Relaxed structures: Fddd TiSi2(111) on R-3c InF3(01-12)

4 cells of TiSi2(111) on 3 of InF3(01-12), with [01-1] along [01-1-1]; the film is strained by +0.7% and −3.3% in the plane and +0.9% along its normal. The learned potential PET-MAD placed the film on the substrate, for up to three pairs of terminations. DFT then relaxed up to 6 Å on each side of the interface, with the rest of the substrate held and the rest of the film rigid, and the same atoms of each slab alone.

The interface (90 F, 30 In, 64 Si and 32 Ti atoms), relaxed in r2SCAN+rVV10:
216
Lattice="0 5.7461 0 -15.2481 0 0 0 0 48" pbc="T T F"
F -13.598 5.462 7.076
F -8.516 5.462 7.076
F -3.433 5.462 7.076
F -11.699 3.515 8.247
F -6.616 3.515 8.247
F -1.533 3.515 8.247
F -10.982 0.676 8.336
F -5.899 0.676 8.336
F -0.817 0.676 8.336
In -12.705 5.303 8.8
In -7.622 5.303 8.8
In -2.54 5.303 8.8
In -10.197 2.406 9.047
In -5.114 2.406 9.047
In -0.031 2.406 9.047
F -13.542 1.412 9.455
F -8.46 1.412 9.455
F -3.377 1.412 9.455
F -14.325 4.131 9.526
F -9.242 4.131 9.526
F -4.16 4.131 9.526
F -11.999 5.039 10.767
F -6.916 5.039 10.767
F -1.833 5.039 10.767
F -11.055 2.148 10.891
F -5.972 2.148 10.891
F -0.889 2.148 10.891
F -14.376 0.093 12.125
F -9.293 0.093 12.125
F -4.21 0.093 12.125
F -13.595 2.967 12.13
F -8.513 2.967 12.13
F -3.43 2.967 12.13
In -10.165 1.875 12.73
In -5.083 1.875 12.73
In 0 1.875 12.73
In -12.707 4.748 12.73
In -7.624 4.748 12.73
In -2.541 4.748 12.73
F -11.839 0.795 13.33
F -6.756 0.795 13.33
F -1.673 0.795 13.33
F -11.033 3.668 13.33
F -5.951 3.668 13.33
F -0.868 3.668 13.33
F -14.443 1.563 14.623
F -9.36 1.563 14.623
F -4.277 1.563 14.623
F -13.512 4.436 14.623
F -8.43 4.436 14.623
F -3.347 4.436 14.623
F -11.839 2.33 15.915
F -6.756 2.33 15.915
F -1.673 2.33 15.915
F -11.033 5.204 15.915
F -5.951 5.204 15.915
F -0.868 5.204 15.915
In -10.165 1.25 16.515
In -5.083 1.25 16.515
In 0 1.25 16.515
In -12.707 4.123 16.515
In -7.624 4.123 16.515
In -2.541 4.123 16.515
F -13.575 0.17 17.115
F -8.492 0.17 17.115
F -3.409 0.17 17.115
F -14.38 3.043 17.115
F -9.297 3.043 17.115
F -4.215 3.043 17.115
F -10.971 0.938 18.407
F -5.888 0.938 18.407
F -0.805 0.938 18.407
F -11.901 3.811 18.407
F -6.819 3.811 18.407
F -1.736 3.811 18.407
F -13.575 1.705 19.7
F -8.492 1.705 19.7
F -3.409 1.705 19.7
F -14.38 4.579 19.7
F -9.297 4.579 19.7
F -4.215 4.579 19.7
In -12.707 3.499 20.247
In -7.619 3.504 20.233
In -2.534 3.5 20.248
In -10.149 0.619 20.341
In -15.233 0.616 20.357
In -5.048 0.617 20.387
F -0.893 2.4 20.9
F -11.823 5.258 20.891
F -6.742 5.268 20.868
F -1.685 5.288 20.862
F -11.108 2.364 20.965
F -6.023 2.374 20.955
F -8.515 3.197 22.05
F -13.586 3.144 22.079
F -3.395 3.125 22.072
F -9.366 0.277 22.243
F -14.499 0.283 22.288
F -4.296 0.338 22.323
F -5.618 3.892 23.344
F -0.762 3.934 23.346
F -6.59 0.972 23.383
F -1.548 1.039 23.451
F -11.631 0.992 23.598
F -10.932 3.95 23.627
In -7.349 2.832 23.69
In -12.594 2.766 23.804
In -2.441 2.838 23.845
In -0.012 5.644 24.297
In -9.86 5.712 24.279
In -5.017 5.67 24.371
F -9.007 1.96 24.522
F -7.98 4.627 24.46
F -13.527 4.467 24.616
F -3.132 4.63 24.583
F -14.175 1.673 24.661
F -3.882 1.741 24.799
F -6.292 2.537 25.564
F -1.296 2.783 25.7
F -12.062 2.502 25.946
Si -9.534 0.026 26.895
Si -1.694 0.06 26.958
Si -5.545 2.991 27.038
Si -5.458 5.361 27.062
Si -13.22 2.987 27.151
Si -1.585 2.433 27.391
Si -9.127 2.308 27.734
Si -12.929 5.246 27.738
Ti -3.814 1.357 27.948
Ti -15.221 4.267 28.009
Ti -7.686 4.325 28.01
Ti -11.417 1.391 28.082
Ti -3.136 4.191 28.687
Ti -6.897 1.31 28.754
Ti -14.529 1.355 28.763
Ti -10.707 4.213 28.839
Si -1.615 0.398 29.349
Si -9.205 0.438 29.364
Si -5.427 3.284 29.415
Si -12.988 3.277 29.454
Si -4.653 0.349 30.082
Si -0.865 3.24 30.113
Si -12.292 0.356 30.176
Si -8.463 3.215 30.15
Si -3.114 2.288 30.436
Si -10.705 2.257 30.495
Si -14.557 5.159 30.474
Si -6.916 5.152 30.459
Si -13.816 2.178 31.436
Si -6.182 2.169 31.403
Si -2.374 5.045 31.397
Si -9.99 5.054 31.406
Ti -0.88 1.289 31.731
Ti -4.691 4.169 31.747
Ti -8.491 1.279 31.774
Ti -12.307 4.161 31.768
Ti -11.56 1.206 32.644
Ti -3.936 1.206 32.644
Ti -7.748 4.079 32.644
Ti -0.124 4.079 32.644
Si -13.872 0.29 32.995
Si -6.248 0.29 32.995
Si -10.06 3.163 32.995
Si -2.436 3.163 32.995
Si -9.307 0.253 33.903
Si -1.683 0.253 33.903
Si -13.119 3.126 33.903
Si -5.495 3.126 33.903
Si -7.733 2.13 34.227
Si -0.109 2.13 34.227
Si -11.545 5.003 34.227
Si -3.921 5.003 34.227
Si -10.792 2.094 35.132
Si -3.168 2.094 35.132
Si -14.604 4.967 35.132
Si -6.98 4.967 35.132
Ti -13.102 1.177 35.487
Ti -5.478 1.177 35.487
Ti -9.29 4.051 35.487
Ti -1.666 4.051 35.487
Ti -8.549 1.099 36.366
Ti -0.925 1.099 36.366
Ti -12.361 3.972 36.366
Ti -4.737 3.972 36.366
Si -10.863 0.228 36.708
Si -3.239 0.228 36.708
Si -14.675 3.101 36.708
Si -7.051 3.101 36.708
Si -13.924 0.118 37.65
Si -6.3 0.118 37.65
Si -10.112 2.991 37.65
Si -2.488 2.991 37.65
Si -12.382 2.017 37.979
Si -4.758 2.017 37.979
Si -8.57 4.89 37.979
Si -0.946 4.89 37.979
Si -7.807 1.943 38.682
Si -0.182 1.943 38.682
Si -11.618 4.816 38.682
Si -3.994 4.816 38.682
Ti -10.142 1.044 39.316
Ti -2.518 1.044 39.316
Ti -13.954 3.917 39.316
Ti -6.33 3.917 39.316
Ti -13.26 0.959 40.083
Ti -5.636 0.959 40.083
Ti -9.448 3.832 40.083
Ti -1.824 3.832 40.083
Si -11.705 2.79 40.487
Si -4.081 2.79 40.487
Si -7.893 5.663 40.487
Si -0.269 5.663 40.487
Si -7.753 2.221 41.016
Si -0.129 2.221 41.016
Si -11.565 5.095 41.016
Si -3.941 5.095 41.016

The strained slab of Fddd TiSi2(111) alone (64 Si and 32 Ti atoms), relaxed in r2SCAN+rVV10:
96
Lattice="0 5.7461 0 -15.2481 0 0 0 0 28" pbc="T T F"
Si -9.306 0.12 6.973
Si -1.682 0.12 6.973
Si -13.118 2.994 6.973
Si -5.494 2.994 6.973
Si -9.149 2.402 7.603
Si -1.525 2.402 7.603
Si -12.961 5.275 7.603
Si -5.337 5.275 7.603
Ti -11.427 1.394 7.949
Ti -3.803 1.394 7.949
Ti -15.239 4.267 7.949
Ti -7.615 4.267 7.949
Ti -14.537 1.316 8.717
Ti -6.913 1.316 8.717
Ti -10.725 4.189 8.717
Ti -3.101 4.189 8.717
Si -9.211 0.389 9.325
Si -1.587 0.389 9.325
Si -13.023 3.262 9.325
Si -5.399 3.262 9.324
Si -12.287 0.343 10.071
Si -4.663 0.343 10.071
Si -8.476 3.216 10.071
Si -0.851 3.216 10.071
Si -10.729 2.247 10.406
Si -3.105 2.247 10.406
Si -14.541 5.12 10.406
Si -6.917 5.12 10.406
Si -13.815 2.154 11.35
Si -6.191 2.154 11.35
Si -10.003 5.027 11.35
Si -2.379 5.027 11.35
Ti -8.508 1.271 11.679
Ti -0.884 1.271 11.679
Ti -12.32 4.144 11.679
Ti -4.696 4.144 11.679
Ti -11.561 1.187 12.581
Ti -3.937 1.187 12.581
Ti -7.749 4.06 12.581
Ti -0.125 4.06 12.581
Si -13.872 0.271 12.931
Si -6.248 0.271 12.931
Si -10.06 3.144 12.931
Si -2.436 3.144 12.931
Si -9.307 0.234 13.84
Si -1.683 0.234 13.84
Si -13.119 3.107 13.84
Si -5.495 3.107 13.84
Si -7.734 2.111 14.164
Si -0.11 2.111 14.164
Si -11.546 4.984 14.164
Si -3.922 4.984 14.164
Si -10.792 2.075 15.069
Si -3.168 2.075 15.069
Si -14.604 4.948 15.069
Si -6.98 4.948 15.069
Ti -13.103 1.158 15.424
Ti -5.479 1.158 15.424
Ti -9.29 4.031 15.424
Ti -1.667 4.031 15.424
Ti -8.549 1.079 16.302
Ti -0.925 1.079 16.302
Ti -12.361 3.952 16.302
Ti -4.737 3.952 16.302
Si -10.864 0.209 16.644
Si -3.24 0.209 16.644
Si -14.676 3.082 16.644
Si -7.052 3.082 16.644
Si -13.925 0.099 17.587
Si -6.301 0.099 17.587
Si -10.113 2.972 17.587
Si -2.489 2.972 17.587
Si -12.383 1.998 17.916
Si -4.758 1.998 17.916
Si -8.571 4.871 17.916
Si -0.947 4.871 17.916
Si -7.807 1.924 18.619
Si -0.183 1.924 18.619
Si -11.619 4.797 18.619
Si -3.995 4.797 18.619
Ti -10.143 1.024 19.252
Ti -2.519 1.024 19.252
Ti -13.955 3.898 19.252
Ti -6.331 3.898 19.252
Ti -13.261 0.94 20.019
Ti -5.637 0.94 20.019
Ti -9.449 3.813 20.019
Ti -1.825 3.813 20.019
Si -11.706 2.771 20.424
Si -4.082 2.771 20.424
Si -7.894 5.644 20.424
Si -0.27 5.644 20.424
Si -7.754 2.202 20.952
Si -0.13 2.202 20.952
Si -11.566 5.075 20.952
Si -3.942 5.075 20.952
